Relaxed point defects in InBiSe3 (Cmc21)

Each is one defect in a periodic cell, named by the atoms that it adds and removes. Nearby atoms may have rearranged, and its site needn't be the most stable one. Unless it was free, the lattice is the bulk crystal's, which may come from another functional.

Se in place of one Bi atom (Bi9In10Se31, charge +1), loosely relaxed in r2SCAN+rVV10:
50
Lattice="7.9457 0 -7.0544 5.9592 10.0015 0 5.9592 -10.0015 7.0544" pbc="T T T"
Se 9.917 4.871 -5.998
Se 9.885 -1.752 -4.945
Se 7.946 1.465 -4.756
Se 11.915 1.485 -4.743
Se 11.842 8.328 -4.586
In 11.932 -3.09 -3.565
Bi 13.898 3.038 -3.559
Bi 5.946 3.027 -3.542
Bi 9.909 3.024 -3.536
In 9.873 6.883 -3.473
In 13.88 6.903 -3.516
Se 9.953 -4.781 -2.519
Se 11.917 5.149 -2.475
Se 7.953 5.183 -2.392
Se 7.923 -1.493 -1.306
Se 11.896 -1.467 -1.336
Se 15.935 -1.454 -1.189
Se 3.76 -1.596 -1.09
Se 17.935 1.632 -1.15
Se 5.964 1.654 -1.098
Se 9.95 1.668 -1.091
Se 13.939 1.658 -1.118
Bi 9.942 -3 -0.065
Bi 13.891 -3.001 -0.073
Se 7.941 7.023 -0.081
Bi 5.983 -3.1 -0.014
Bi 17.866 -3.084 0.032
In 9.968 -6.993 0.062
In 13.908 -6.958 0.065
In 3.993 3.07 0.08
In 7.95 3.068 0.058
In 11.94 3.053 0.055
Se 7.94 -5.159 1.003
Se 11.907 -5.179 1.009
Se 5.984 4.877 1.038
Se 9.879 4.908 1.022
Se 9.939 -8.523 2.312
Se 7.963 1.492 2.288
Se 11.937 1.494 2.297
Se 13.863 -1.668 2.421
Se 5.939 -1.636 2.372
Se 9.941 -1.637 2.431
Bi 7.936 -6.937 3.501
Bi 9.934 3.045 3.48
In 11.925 -3.08 3.597
In 7.952 -2.981 3.61
Se 6.005 -4.797 4.551
Se 9.958 -4.804 4.589
Se 7.977 -8.306 5.947
Se 12.101 -1.573 5.971

Se in place of one In atom (Bi10In9Se31, charge +1), loosely relaxed in r2SCAN+rVV10:
50
Lattice="7.9457 0 -7.0544 5.9592 10.0015 0 5.9592 -10.0015 7.0544" pbc="T T T"
Se 10.004 4.796 -6.052
Se 7.966 1.529 -5.049
Se 11.924 1.478 -4.745
Se 9.868 -1.634 -4.613
Se 11.889 8.34 -4.631
Bi 13.919 3.03 -3.571
Bi 9.962 3.125 -3.611
In 11.888 -2.991 -3.425
In 13.888 6.94 -3.436
In 9.896 7.071 -3.384
Se 9.962 -4.827 -2.482
Se 7.981 5.229 -2.502
Se 11.911 5.153 -2.473
Se 7.928 -1.496 -1.193
Se 11.924 -1.485 -1.167
Se 15.907 -1.52 -1.193
Se 9.939 1.647 -1.183
Se 5.945 1.658 -1.184
Se 3.958 -1.411 -1.142
Se 13.981 1.63 -1.125
Se 17.999 1.591 -1.076
Se 13.902 -7.08 -0.03
Bi 9.936 -3.052 0.004
Bi 13.912 -3.081 0.002
Bi 17.884 -3.088 0.023
Bi 5.948 -3.031 0.012
In 7.943 2.999 0.033
In 11.929 3.013 -0.001
Bi 7.943 6.966 0.016
In 9.952 -6.966 0.064
In 3.973 3.026 0.066
Se 7.908 -5.189 1.043
Se 11.86 -5.211 0.969
Se 5.987 4.797 1.028
Se 9.912 4.777 1.026
Se 9.946 -8.505 2.33
Se 7.968 1.463 2.303
Se 11.924 1.479 2.266
Se 5.911 -1.629 2.42
Se 9.896 -1.65 2.429
Se 13.866 -1.613 2.4
Bi 9.944 3.081 3.436
Bi 7.898 -6.939 3.463
Bi 11.871 -6.863 3.454
In 7.924 -3.026 3.592
In 11.921 -2.965 3.653
Se 5.987 -4.814 4.53
Se 9.989 -4.851 4.554
Se 11.912 -1.479 5.904
Se 7.875 -8.433 5.968

Bi in place of one Se atom (Bi11In10Se29, charge -1), relaxed in r2SCAN+rVV10:
50
Lattice="7.9457 0 -7.0544 5.9592 10.0015 0 5.9592 -10.0015 7.0544" pbc="T T T"
Se 9.921 4.864 -5.974
Se 11.958 1.491 -4.752
Se 9.943 -1.686 -4.669
Bi 7.918 0.932 -4.685
Se 11.868 8.349 -4.61
Bi 5.925 2.905 -3.555
Bi 13.896 3.079 -3.571
In 11.97 -3.026 -3.451
Bi 9.863 2.927 -3.545
In 9.909 6.841 -3.512
In 13.909 6.979 -3.431
Se 9.979 -4.793 -2.495
Se 7.936 5.124 -2.471
Se 11.985 5.205 -2.458
Se 3.967 -1.492 -1.282
Se 11.922 -1.461 -1.215
Se 7.964 -1.429 -1.221
Se 15.856 -1.418 -1.154
Se 17.869 1.685 -1.206
Se 9.971 1.665 -1.07
Se 13.933 1.679 -1.148
Se 5.949 1.668 -1.046
Bi 7.951 6.963 -0.094
In 9.951 -6.935 0.033
Bi 13.893 -3.065 -0.021
Bi 5.972 -2.987 -0.048
Bi 9.949 -3.027 -0.018
Bi 17.868 -3.021 -0.05
In 7.952 3.099 0.026
In 11.946 3.108 0.009
In 3.959 3.085 0.08
In 13.911 -7.119 0.182
Se 7.946 -5.15 0.981
Se 11.885 -5.165 1.049
Se 5.941 4.875 1.025
Se 9.93 4.881 0.991
Se 9.862 -8.547 2.24
Se 7.964 1.532 2.272
Se 11.934 1.53 2.267
Se 13.855 -1.687 2.418
Se 5.943 -1.587 2.403
Se 9.91 -1.611 2.399
Bi 7.944 -6.92 3.452
Bi 9.932 3.085 3.463
In 11.885 -3.082 3.579
In 7.942 -2.935 3.648
Se 6.003 -4.766 4.528
Se 9.912 -4.746 4.594
Se 11.907 -1.456 5.813
Se 8 -8.302 5.874

Bi in place of one In atom (Bi11In9Se30, charge +2), relaxed in r2SCAN+rVV10:
50
Lattice="7.9457 0 -7.0544 5.9592 10.0015 0 5.9592 -10.0015 7.0544" pbc="T T T"
Se 10.09 4.862 -5.993
Se 9.861 -1.617 -4.688
Se 7.962 1.406 -4.693
Se 11.929 1.454 -4.711
Se 11.876 8.322 -4.727
Bi 13.909 3.043 -3.565
Bi 5.953 3.068 -3.551
Bi 9.949 3.064 -3.557
In 11.864 -2.987 -3.455
In 9.908 7.009 -3.454
In 13.888 6.965 -3.486
Se 9.968 -4.809 -2.504
Se 7.974 5.17 -2.477
Se 11.923 5.187 -2.481
Se 7.918 -1.45 -1.258
Se 11.915 -1.478 -1.192
Se 15.89 -1.523 -1.208
Se 3.946 -1.437 -1.198
Se 17.803 1.536 -1.155
Se 6.041 1.678 -1.132
Se 9.976 1.673 -1.146
Se 13.914 1.664 -1.127
Bi 17.886 -3.089 -0.065
Bi 13.922 -7.007 0.001
Bi 13.895 -3.067 -0.015
Bi 5.942 -3 -0.035
Bi 9.895 -3.024 -0.039
Bi 7.938 6.963 -0.035
In 9.915 -6.991 0.085
In 4.041 2.995 0.095
In 7.996 3.078 0.062
In 11.925 3.069 0.062
Se 5.981 4.845 1.047
Se 9.927 4.829 1.043
Se 7.913 -5.178 1.06
Se 11.772 -5.136 1.052
Se 9.957 -8.542 2.346
Se 7.956 1.475 2.284
Se 11.934 1.488 2.291
Se 5.896 -1.633 2.401
Se 9.873 -1.649 2.402
Se 13.861 -1.645 2.396
Bi 7.935 -6.963 3.481
Bi 9.911 3.038 3.488
In 7.913 -3.021 3.571
In 11.895 -3.013 3.582
Se 6.002 -4.835 4.539
Se 9.986 -4.846 4.581
Se 11.906 -1.486 5.843
Se 8.074 -8.464 5.898

Bi in place of one In atom (Bi11In9Se30, charge +1, atomic moments summing to 0.6 μB), relaxed in r2SCAN+rVV10:
50
Lattice="7.9457 0 -7.0544 5.9592 10.0015 0 5.9592 -10.0015 7.0544" pbc="T T T"
Se 10.075 4.871 -5.977
Se 9.873 -1.623 -4.668
Se 7.962 1.424 -4.718
Se 11.936 1.47 -4.733
Se 11.877 8.343 -4.687
Bi 13.905 3.047 -3.559
In 11.872 -2.998 -3.458
Bi 5.943 3.062 -3.547
Bi 9.948 3.054 -3.547
In 9.915 6.992 -3.458
In 13.888 6.965 -3.48
Se 9.966 -4.808 -2.501
Se 7.976 5.173 -2.489
Se 11.935 5.182 -2.477
Se 3.971 -1.452 -1.215
Se 7.924 -1.455 -1.249
Se 11.921 -1.484 -1.199
Se 15.875 -1.519 -1.21
Se 17.784 1.535 -1.162
Se 6.019 1.669 -1.124
Se 9.968 1.659 -1.124
Se 13.91 1.661 -1.117
Bi 13.917 -6.997 -0.014
Bi 13.895 -3.076 -0.018
Bi 17.891 -3.061 -0.044
Bi 5.957 -3.013 -0.033
Bi 9.903 -3.025 -0.036
Bi 7.947 6.973 -0.038
In 9.913 -6.982 0.078
In 4.027 3.023 0.084
In 7.984 3.072 0.052
In 11.923 3.064 0.062
Se 5.984 4.846 1.042
Se 9.925 4.824 1.039
Se 7.916 -5.176 1.058
Se 11.776 -5.137 1.059
Se 9.952 -8.54 2.323
Se 7.949 1.481 2.28
Se 11.93 1.482 2.294
Se 9.876 -1.65 2.408
Se 13.862 -1.654 2.394
Se 5.904 -1.638 2.407
Bi 7.94 -6.97 3.484
Bi 9.909 3.032 3.484
In 7.914 -3.028 3.577
In 11.893 -3.018 3.589
Se 5.993 -4.834 4.531
Se 9.974 -4.837 4.577
Se 11.922 -1.472 5.828
Se 8.084 -8.463 5.897

In in place of one Se atom (Bi10In11Se29, charge +1), loosely relaxed in r2SCAN+rVV10:
50
Lattice="7.9457 0 -7.0544 5.9592 10.0015 0 5.9592 -10.0015 7.0544" pbc="T T T"
Se 9.923 4.76 -6.025
Se 11.964 1.354 -4.752
Se 9.847 -1.684 -4.74
Se 7.894 1.379 -4.691
Se 11.719 8.22 -4.695
Bi 13.939 2.954 -3.587
In 13.87 6.912 -3.553
In 11.845 -3.046 -3.514
Bi 9.925 2.888 -3.522
Bi 5.983 3.113 -3.531
In 10.145 6.55 -3.408
Se 8.058 5.095 -2.559
Se 9.942 -4.866 -2.531
Se 12.054 5.011 -2.415
Se 3.972 -1.6 -1.365
Se 7.908 -1.534 -1.307
Se 11.895 -1.528 -1.235
Se 17.932 1.483 -1.164
Se 15.817 -1.485 -1.102
Se 9.984 1.563 -1.07
Se 13.933 1.577 -1.141
Se 6.013 1.665 -1.111
In 9.964 -7.048 -0.072
Bi 7.895 6.921 -0.134
Bi 5.979 -3.087 -0.003
Bi 13.798 -3.122 0.017
Bi 9.874 -3.019 -0.037
In 11.95 2.996 0.048
In 13.868 -7.114 0.114
In 8.01 3.013 0.078
In 4.032 2.964 0.156
Se 11.87 -5.355 0.888
Se 7.898 -5.209 0.944
Se 5.937 4.802 1.034
Se 9.92 4.797 1.048
Se 9.75 -1.427 2.221
Se 8.037 1.454 2.323
Se 9.878 -8.416 2.351
Se 5.864 -1.643 2.368
Se 12.015 1.521 2.364
In 12.055 -2.84 3.128
Bi 7.968 -6.668 3.501
In 7.959 -2.813 3.601
In 14.004 -0.391 3.643
Bi 9.938 3.037 3.557
Se 9.994 -4.635 4.323
Se 5.956 -4.695 4.681
Se 11.889 -1.477 5.753
Se 8.003 -8.279 5.872
Bi 9.91 -3.115 6.892

In in place of one Se atom (Bi10In11Se29, charge +3), relaxed in r2SCAN+rVV10:
50
Lattice="7.9457 0 -7.0544 5.9592 10.0015 0 5.9592 -10.0015 7.0544" pbc="T T T"
Se 9.896 4.84 -6.038
Se 11.988 8.331 -4.772
Se 9.781 -1.594 -4.68
Se 11.83 1.475 -4.601
In 13.916 6.673 -3.728
In 11.829 -2.964 -3.464
In 7.876 0.295 -3.507
Bi 5.99 3.157 -3.464
In 9.901 7.185 -3.478
Bi 13.897 2.944 -3.448
Bi 9.935 3.176 -3.443
Se 11.763 5.128 -2.618
Se 9.965 -4.852 -2.545
Se 7.982 5.374 -2.542
Se 7.863 -1.672 -1.461
Se 15.952 -1.474 -1.411
Se 11.898 -1.418 -1.251
Se 3.962 -1.396 -1.192
Se 5.961 1.743 -1.072
Se 9.937 1.67 -1.089
Se 13.955 1.632 -1
Se 17.978 1.728 -0.991
In 13.947 -6.526 -0.377
Bi 5.846 -3.112 -0.071
Bi 9.969 -3.062 -0.093
Bi 13.959 -2.887 -0.105
Bi 7.906 6.998 -0.147
In 9.981 -6.966 0.176
In 3.914 2.996 0.215
In 7.967 2.993 0.207
In 11.946 2.956 0.222
Se 11.93 -5.064 1.019
Se 7.942 -5.176 1.076
Se 5.941 4.814 1.079
Se 9.935 4.794 1.052
Se 5.849 -1.69 2.307
Se 9.891 -1.601 2.286
Se 13.924 -1.489 2.291
Se 10.078 -8.5 2.428
Se 7.919 1.402 2.392
Se 11.952 1.418 2.418
In 7.928 -3.033 3.382
In 11.942 -2.924 3.429
Bi 7.987 -7.011 3.548
Bi 9.91 2.996 3.534
Se 10.106 -4.871 4.47
Se 6.002 -4.827 4.498
Se 11.906 -1.452 5.733
Se 7.92 -8.337 6.021
Bi 9.949 -3.068 6.849

In in place of one Se atom (Bi10In11Se29, charge +5), loosely relaxed in r2SCAN+rVV10:
50
Lattice="7.9457 0 -7.0544 5.9592 10.0015 0 5.9592 -10.0015 7.0544" pbc="T T T"
In 8.022 0.076 -6.602
Se 9.924 4.936 -5.898
Se 9.634 -1.111 -4.893
Se 11.869 8.382 -4.89
Se 11.994 1.518 -4.385
In 13.906 7.186 -3.687
In 9.837 7.062 -3.528
Bi 13.98 3.093 -3.355
In 12.012 -2.875 -3.323
Bi 5.918 3.057 -3.281
Bi 10 3.142 -3.293
Se 9.963 -4.458 -2.831
Se 11.736 5.164 -2.594
Se 7.94 5.295 -2.467
Se 7.805 -1.508 -1.3
Se 16.007 -1.441 -1.304
Se 3.958 -1.483 -1.247
Se 11.831 -1.31 -1.172
Se 9.947 1.6 -1.04
Se 14.073 1.592 -0.979
Se 5.909 1.653 -0.955
Se 18.138 1.709 -0.661
In 13.965 -6.299 -0.262
Bi 9.859 -3.025 -0.154
Bi 5.889 -3.099 -0.107
Bi 13.943 -2.75 -0.056
Bi 7.987 6.888 -0.072
In 11.993 2.822 0.234
In 7.954 2.913 0.24
In 4.022 2.986 0.448
In 9.947 -7.118 0.463
Se 11.871 -5.088 1.034
Se 9.977 4.619 1.144
Se 5.952 4.833 1.144
Se 7.925 -5.291 1.167
Se 5.783 -1.588 2.278
Se 9.884 -1.646 2.308
Se 13.826 -1.519 2.39
Se 7.925 1.433 2.493
Se 11.903 1.387 2.514
Se 9.979 -8.622 2.658
In 11.89 -3.237 3.152
In 7.858 -2.853 3.448
Bi 9.923 3.048 3.486
Bi 7.931 -6.99 3.569
Se 10.112 -4.978 4.453
Se 6.054 -4.746 4.532
Se 11.961 -1.74 5.627
Se 7.896 -8.238 6.263
Bi 9.904 -3.246 6.924

In in place of one Se atom (Bi10In11Se29, charge -1), loosely relaxed in r2SCAN+rVV10:
50
Lattice="7.9457 0 -7.0544 5.9592 10.0015 0 5.9592 -10.0015 7.0544" pbc="T T T"
Se 10.006 5.042 -5.906
Se 11.991 1.54 -4.834
Se 9.813 -1.596 -4.725
Se 11.979 8.426 -4.678
Bi 9.805 2.758 -3.71
In 7.904 0.374 -3.623
Bi 5.96 2.782 -3.63
Bi 13.904 3.06 -3.559
In 13.879 6.792 -3.581
In 9.928 6.855 -3.605
In 11.93 -2.912 -3.519
Se 10.02 -4.752 -2.547
Se 7.98 5.109 -2.487
Se 11.919 5.16 -2.512
Se 3.981 -1.492 -1.376
Se 7.932 -1.478 -1.386
Se 11.904 -1.438 -1.239
Se 15.837 -1.38 -1.211
Se 13.914 1.641 -1.157
Se 9.973 1.729 -1.077
Se 17.904 1.738 -1.096
Se 5.953 1.764 -1.004
Bi 7.922 7.001 -0.202
Bi 13.906 -3.094 -0.071
Bi 5.929 -3.017 -0.139
Bi 9.968 -3.049 -0.055
In 3.949 3.244 -0.001
In 7.989 3.185 0.023
In 9.924 -6.983 0.074
In 11.962 3.077 0.071
In 13.916 -7.241 0.603
Se 7.955 -5.185 0.965
Se 9.94 4.941 1.022
Se 11.796 -5.037 1.11
Se 5.97 4.967 1.078
Se 9.848 -8.601 2.272
Se 13.871 -1.696 2.345
Se 5.88 -1.499 2.274
Se 11.949 1.518 2.331
Se 7.997 1.586 2.273
Se 9.898 -1.664 2.401
Bi 7.964 -6.922 3.528
In 11.911 -3.189 3.484
Bi 9.971 3.088 3.532
In 7.842 -2.825 3.576
Se 6.042 -4.692 4.412
Se 9.98 -4.835 4.666
Se 11.928 -1.449 5.65
Se 7.965 -8.244 5.97
Bi 9.926 -2.972 6.899

In in place of one Se atom (Bi10In11Se29, charge -3), relaxed in r2SCAN+rVV10:
50
Lattice="7.9457 0 -7.0544 5.9592 10.0015 0 5.9592 -10.0015 7.0544" pbc="T T T"
Se 9.91 4.69 -6.088
Se 12.053 1.379 -4.887
Se 7.933 1.444 -4.778
Se 9.902 -1.663 -4.51
Se 11.875 8.294 -4.541
Bi 13.877 2.961 -3.611
Bi 5.999 3.091 -3.596
Bi 9.874 3.076 -3.578
In 11.924 -3.13 -3.518
In 13.899 6.821 -3.476
In 9.763 7.21 -3.349
In 8.015 5.165 -2.497
Se 9.961 -4.9 -2.424
Se 12.026 5.007 -2.3
Se 11.933 -1.556 -1.245
Se 7.988 -1.517 -1.25
Se 15.871 -1.517 -1.209
Se 17.906 1.561 -1.191
Se 5.965 1.687 -1.171
Se 13.952 1.59 -1.133
Se 10.009 1.68 -1.114
Se 4 -1.311 -0.99
In 7.974 3.29 -0.211
In 11.984 3.128 -0.067
In 9.97 -7.043 0.016
In 13.917 -7.04 -0.012
Bi 9.938 -3.088 -0.023
Bi 17.871 -3.085 0.037
Bi 5.973 -2.999 0.01
In 3.931 2.981 -0.005
Bi 7.951 6.951 -0.015
Bi 13.908 -2.998 0.066
Se 11.889 -5.272 0.919
Se 7.964 -5.179 1.093
Se 5.906 4.97 1.219
Se 9.988 5.005 1.21
Se 7.992 1.619 2.073
Se 11.891 1.518 2.19
Se 9.913 -8.561 2.263
Se 13.826 -1.342 2.28
Se 9.894 -1.756 2.489
Se 6.016 -1.691 2.488
Bi 9.92 3.029 3.432
Bi 7.941 -7.018 3.487
In 12.012 -2.953 3.647
In 7.947 -3.173 3.675
Se 9.853 -4.991 4.716
Se 5.98 -4.895 4.657
Se 7.934 -8.485 5.869
Se 11.847 -1.428 5.994

In in place of one Se atom (Bi10In11Se29, charge +2, atomic moments summing to 0.7 μB), relaxed in r2SCAN+rVV10:
50
Lattice="7.9457 0 -7.0544 5.9592 10.0015 0 5.9592 -10.0015 7.0544" pbc="T T T"
Se 9.897 4.858 -6.052
Se 9.814 -1.656 -4.668
Se 11.816 1.49 -4.678
Se 11.992 8.374 -4.714
In 13.884 6.687 -3.674
Bi 6.11 3.144 -3.553
In 11.843 -3.023 -3.454
In 8.046 0.296 -3.456
Bi 13.848 2.949 -3.481
Bi 9.854 3.193 -3.511
In 9.911 7.197 -3.469
Se 11.76 5.145 -2.63
Se 9.947 -4.88 -2.521
Se 7.97 5.362 -2.546
Se 7.864 -1.668 -1.378
Se 11.883 -1.436 -1.26
Se 15.919 -1.408 -1.335
Se 3.97 -1.404 -1.174
Se 9.921 1.685 -1.13
Se 5.981 1.752 -1.115
Se 13.93 1.619 -1.041
Se 17.973 1.705 -1.007
In 13.938 -6.541 -0.372
Bi 9.954 -3.072 -0.076
Bi 13.94 -2.896 -0.087
Bi 7.911 6.976 -0.138
Bi 5.862 -3.13 -0.044
In 9.964 -6.98 0.14
In 11.938 2.941 0.2
In 3.938 3.031 0.151
In 7.955 2.977 0.192
Se 7.941 -5.203 1.048
Se 11.932 -5.087 1.022
Se 9.924 4.759 1.044
Se 5.937 4.829 1.061
Se 9.883 -1.568 2.273
Se 13.91 -1.5 2.312
Se 10.099 -8.502 2.38
Se 5.886 -1.738 2.356
Se 7.9 1.404 2.386
Se 11.96 1.423 2.412
In 11.902 -2.916 3.446
Bi 8.029 -7.003 3.52
In 7.989 -3.025 3.49
Bi 9.906 2.985 3.531
Se 5.987 -4.849 4.525
Se 10.007 -4.768 4.482
Se 11.916 -1.434 5.754
Se 7.927 -8.324 6.005
Bi 9.932 -3.017 6.874

In in place of one Se atom (Bi10In11Se29, charge +4, atomic moments summing to 0.6 μB), relaxed in r2SCAN+rVV10:
50
Lattice="7.9457 0 -7.0544 5.9592 10.0015 0 5.9592 -10.0015 7.0544" pbc="T T T"
In 7.936 0.187 -6.288
Se 9.93 4.915 -5.931
Se 11.93 8.321 -4.8
Se 9.811 -1.452 -4.741
Se 11.933 1.479 -4.482
In 13.935 6.958 -3.627
In 9.844 7.067 -3.502
In 11.853 -2.853 -3.44
Bi 13.947 3.042 -3.389
Bi 9.984 3.112 -3.354
Bi 5.926 3.096 -3.345
Se 9.963 -4.68 -2.602
Se 11.736 5.106 -2.565
Se 7.948 5.311 -2.507
Se 7.843 -1.547 -1.332
Se 15.997 -1.434 -1.29
Se 3.967 -1.473 -1.223
Se 11.848 -1.345 -1.207
Se 9.944 1.624 -1.048
Se 14.012 1.618 -0.989
Se 5.917 1.684 -0.996
Se 18.049 1.798 -0.855
In 13.952 -6.321 -0.314
Bi 5.912 -3.075 -0.074
Bi 9.889 -3.009 -0.093
Bi 13.931 -2.78 -0.066
Bi 7.985 6.889 -0.067
In 7.952 2.937 0.223
In 11.962 2.903 0.208
In 9.952 -7.034 0.337
In 3.979 2.991 0.364
Se 7.934 -5.243 1.144
Se 11.909 -5.062 1.074
Se 9.936 4.706 1.106
Se 5.953 4.828 1.142
Se 5.843 -1.61 2.303
Se 9.908 -1.611 2.361
Se 13.868 -1.494 2.375
Se 10.007 -8.562 2.549
Se 7.932 1.425 2.461
Se 11.919 1.42 2.457
In 11.927 -3.143 3.257
In 7.887 -2.88 3.48
Bi 9.911 3.046 3.501
Bi 7.931 -6.977 3.554
Se 10.11 -4.946 4.465
Se 6.021 -4.745 4.515
Se 11.951 -1.599 5.75
Se 7.876 -8.253 6.191
Bi 9.925 -3.197 6.94

In in place of one Se atom (Bi10In11Se29, charge -2, atomic moments summing to 0.6 μB), loosely relaxed in r2SCAN+rVV10:
50
Lattice="7.9457 0 -7.0544 5.9592 10.0015 0 5.9592 -10.0015 7.0544" pbc="T T T"
Se 9.993 4.996 -5.919
Se 11.962 1.543 -4.806
Se 9.853 -1.597 -4.722
Se 11.948 8.457 -4.637
In 7.945 0.437 -3.768
Bi 5.989 2.798 -3.593
Bi 9.773 2.847 -3.644
Bi 13.887 3.07 -3.572
In 13.879 6.835 -3.565
In 9.928 6.882 -3.593
In 11.944 -2.943 -3.53
Se 10.009 -4.764 -2.53
Se 7.97 5.123 -2.471
Se 11.941 5.159 -2.489
Se 7.949 -1.431 -1.387
Se 3.991 -1.468 -1.34
Se 11.918 -1.46 -1.242
Se 15.827 -1.399 -1.189
Se 13.923 1.649 -1.169
Se 17.861 1.701 -1.167
Se 9.977 1.741 -1.075
Se 5.93 1.791 -0.987
Bi 7.936 7.009 -0.178
Bi 13.893 -3.134 -0.059
Bi 5.964 -2.981 -0.135
Bi 9.962 -3.047 -0.055
Bi 17.863 -2.971 -0.105
In 11.975 3.109 0.035
In 3.903 3.218 0.028
In 7.984 3.205 0.012
In 9.941 -6.976 0.061
In 13.916 -7.46 0.578
Se 7.965 -5.177 0.968
Se 9.956 4.951 1.004
Se 11.794 -5.045 1.119
Se 5.973 4.989 1.085
Se 9.866 -8.608 2.235
Se 7.985 1.593 2.24
Se 13.84 -1.696 2.347
Se 5.918 -1.509 2.307
Se 11.948 1.533 2.295
Se 9.886 -1.65 2.399
Bi 7.987 -6.951 3.504
In 11.885 -3.173 3.493
Bi 9.958 3.09 3.499
In 7.87 -2.866 3.61
Se 6.035 -4.724 4.426
Se 9.94 -4.79 4.681
Se 11.917 -1.451 5.676
Se 8.005 -8.316 5.902

In in place of one Bi atom (Bi9In11Se30, charge -2), relaxed in r2SCAN+rVV10:
50
Lattice="7.9457 0 -7.0544 5.9592 10.0015 0 5.9592 -10.0015 7.0544" pbc="T T T"
Se 9.905 4.79 -6.038
Se 9.897 -1.676 -4.697
Se 7.975 1.447 -4.717
Se 11.951 1.45 -4.748
Se 11.817 8.412 -4.657
Bi 13.899 3.07 -3.595
In 11.889 -3.046 -3.546
Bi 5.97 3.018 -3.528
Bi 9.931 3.062 -3.53
In 13.871 7.007 -3.544
In 9.887 7.04 -3.377
Se 9.969 -4.843 -2.521
Se 11.943 5.217 -2.546
Se 7.99 5.172 -2.406
Se 7.978 -1.476 -1.256
Se 11.919 -1.515 -1.265
Se 15.859 -1.489 -1.257
Se 5.941 1.563 -1.162
Se 3.939 -1.476 -1.144
Se 9.994 1.621 -1.146
Se 13.893 1.707 -1.114
Se 17.915 1.663 -1.105
Bi 9.931 -3.068 -0.072
Bi 13.903 -3.067 -0.053
Bi 5.938 -3.019 -0.061
Bi 17.891 -3.036 -0.012
In 7.939 3.08 -0.045
In 7.953 6.912 0
In 9.945 -6.967 0.063
In 13.94 -7.005 0.1
In 4.03 3.018 0.083
In 11.875 3.052 0.117
Se 11.918 -5.188 1.037
Se 5.994 4.905 0.992
Se 9.932 4.897 1.035
Se 7.946 -5.163 1.061
Se 9.937 -8.522 2.3
Se 7.956 1.5 2.309
Se 11.94 1.452 2.331
Se 9.91 -1.684 2.379
Se 13.831 -1.666 2.391
Se 5.937 -1.64 2.384
Bi 7.936 -6.964 3.514
Bi 9.903 3.061 3.47
In 7.932 -3.045 3.564
In 11.91 -3.044 3.655
Se 5.994 -4.816 4.536
Se 9.967 -4.842 4.572
Se 7.986 -8.371 5.946
Se 11.923 -1.537 5.876

In in place of one Bi atom (Bi9In11Se30, charge -1, atomic moments summing to 0.6 μB), relaxed in r2SCAN+rVV10:
50
Lattice="7.9457 0 -7.0544 5.9592 10.0015 0 5.9592 -10.0015 7.0544" pbc="T T T"
Se 9.909 4.8 -6.033
Se 9.896 -1.748 -4.742
Se 7.971 1.454 -4.726
Se 11.929 1.483 -4.746
Se 11.853 8.377 -4.662
Bi 13.899 3.068 -3.579
In 11.896 -3.063 -3.528
Bi 5.966 3.031 -3.537
Bi 9.923 3.06 -3.536
In 13.879 6.984 -3.509
In 9.905 7.015 -3.409
Se 9.963 -4.847 -2.49
Se 11.942 5.205 -2.524
Se 7.979 5.193 -2.386
Se 11.916 -1.503 -1.267
Se 3.918 -1.522 -1.163
Se 7.957 -1.477 -1.246
Se 15.885 -1.486 -1.244
Se 5.959 1.613 -1.133
Se 9.979 1.647 -1.12
Se 13.91 1.7 -1.116
Se 17.906 1.665 -1.12
Bi 13.908 -3.055 -0.059
Bi 9.934 -3.048 -0.059
Bi 5.94 -3.025 -0.043
Bi 17.894 -3.042 -0.029
In 7.947 3.048 0.014
In 7.937 6.927 -0.041
In 9.951 -6.955 0.062
In 13.932 -7 0.09
In 4.006 3.042 0.07
In 11.903 3.065 0.096
Se 11.922 -5.18 1.041
Se 6.003 4.886 0.999
Se 9.9 4.895 1.024
Se 7.941 -5.163 1.053
Se 9.945 -8.515 2.299
Se 7.953 1.486 2.311
Se 11.932 1.469 2.311
Se 9.908 -1.668 2.39
Se 13.852 -1.674 2.393
Se 5.924 -1.635 2.387
Bi 7.937 -6.965 3.508
Bi 9.911 3.054 3.48
In 7.926 -3.035 3.563
In 11.907 -3.044 3.626
Se 5.992 -4.817 4.534
Se 9.96 -4.84 4.563
Se 7.982 -8.362 5.945
Se 11.944 -1.547 5.863
